Relaxed point defects in TaN3Be3 (P-6m2)

Each is one defect in a periodic cell, named by the atoms that it adds and removes. Nearby atoms may have rearranged, and its site needn't be the most stable one. Unless it was free, the lattice is the bulk crystal's, which may come from another functional.

One N vacancy (Be48N47Ta16, net moment 1 μB), relaxed in r2SCAN:
111
Lattice="-8.6821 5.0126 0 1.447 -7.5189 -7.6183 0 0 15.2367" pbc="T T T"
Be -2.876 -3.333 -5.47
Be -7.202 -0.688 -5.496
Be -0.002 -5.01 -3.823
N -2.893 -3.341 -3.809
N 0.003 -3.339 -3.802
Be -4.337 -2.497 -3.804
Be -1.445 -2.504 -3.761
N -7.23 -0.836 -3.838
Be -5.778 0.006 -3.794
Be -7.237 -0.84 -2.156
Be -2.897 -3.347 -2.146
Be 0.008 -3.341 -2.135
Be -4.336 -0.831 -2.143
N 0.005 -5.015 -1.462
N -4.35 -2.508 -1.475
N -1.456 -2.512 -1.474
N -5.787 0 -1.464
N -2.892 0 -1.456
N -7.221 2.506 -1.466
Ta -1.454 -4.183 -0.001
Ta -5.79 -1.672 -0.006
Ta -2.897 -1.682 -0.012
Ta -0.036 -1.685 0.016
Ta -7.235 0.835 -0.001
Ta -4.337 0.831 0.006
Ta -1.428 0.825 0.05
Ta -5.802 3.35 -0.001
N 0 -5.018 1.459
N -4.346 -2.509 1.452
N -1.471 -2.54 1.46
N -5.79 -0.005 1.451
N -2.9 -0.006 1.471
N -7.242 2.493 1.466
N -4.344 2.508 1.46
Be -2.907 -3.357 2.15
Be -0.003 -3.352 2.147
Be -1.558 -0.938 2.122
Be -7.232 -0.837 2.148
Be -5.787 1.651 2.148
Be -2.897 1.673 2.147
Be -7.108 4.104 2.135
Be -4.36 -0.848 2.152
Be 0.001 -5.017 3.819
N -2.896 -3.347 3.816
N -0.002 -3.347 3.811
Be -4.343 -2.511 3.846
Be -1.447 -2.518 3.825
N -7.235 -0.838 3.815
N -4.342 -0.84 3.816
N -1.444 -0.84 3.78
Be -2.897 0.001 3.796
Be -0.004 0.002 3.766
N -5.788 1.67 3.809
N -2.894 1.671 3.807
Be -7.241 2.498 3.815
Be -4.342 2.507 3.804
N -7.239 4.179 3.777
Be -5.789 -0.003 3.857
Be -2.896 -3.349 5.482
Be -0.001 -3.348 5.475
Be -7.248 -0.849 5.485
Be -4.338 -0.843 5.483
Be -1.444 -0.832 5.462
Be -5.785 1.676 5.472
Be -2.892 1.669 5.471
Be -7.244 4.183 5.46
N -5.787 0.011 6.145
N -0.002 0.001 6.147
N -7.238 2.515 6.144
N 0.001 -5.014 6.163
N -4.333 -2.518 6.153
N -1.446 -2.507 6.155
N -2.889 -0.003 6.156
N -4.341 2.506 6.156
Ta -1.441 -4.178 7.624
Ta -2.893 -1.67 7.617
Ta 0 -1.669 7.612
Ta -5.794 -1.633 7.635
Ta -7.227 0.844 7.607
Ta -4.34 0.844 7.617
Ta -1.446 0.835 7.616
Ta -5.794 3.345 7.611
N 0.002 -5.004 9.089
N -4.333 -2.494 9.084
N -1.444 -2.502 9.069
N -5.771 0.037 9.078
N -2.889 0.002 9.077
N -7.235 2.512 9.071
N -4.344 2.508 9.073
N -8.681 5.012 9.072
Be 0.001 -3.319 9.77
Be -4.334 -0.828 9.766
Be -1.444 -0.838 9.766
Be -5.781 1.689 9.768
Be -2.89 1.669 9.767
Be -7.233 4.176 9.768
N -4.338 -0.831 11.429
N -1.445 -0.834 11.433
Be -2.89 0.001 11.437
Be 0.001 0 11.434
N -5.784 1.675 11.435
N -2.892 1.669 11.435
Be -4.336 2.503 11.447
N -7.238 4.179 11.436
Be -7.232 2.51 11.465
Be -1.442 -0.817 13.103
Be -5.783 1.676 13.1
Be -2.878 1.662 13.106
Be -7.248 4.184 13.11
N -0.006 0.004 13.796
N -4.336 2.503 13.792
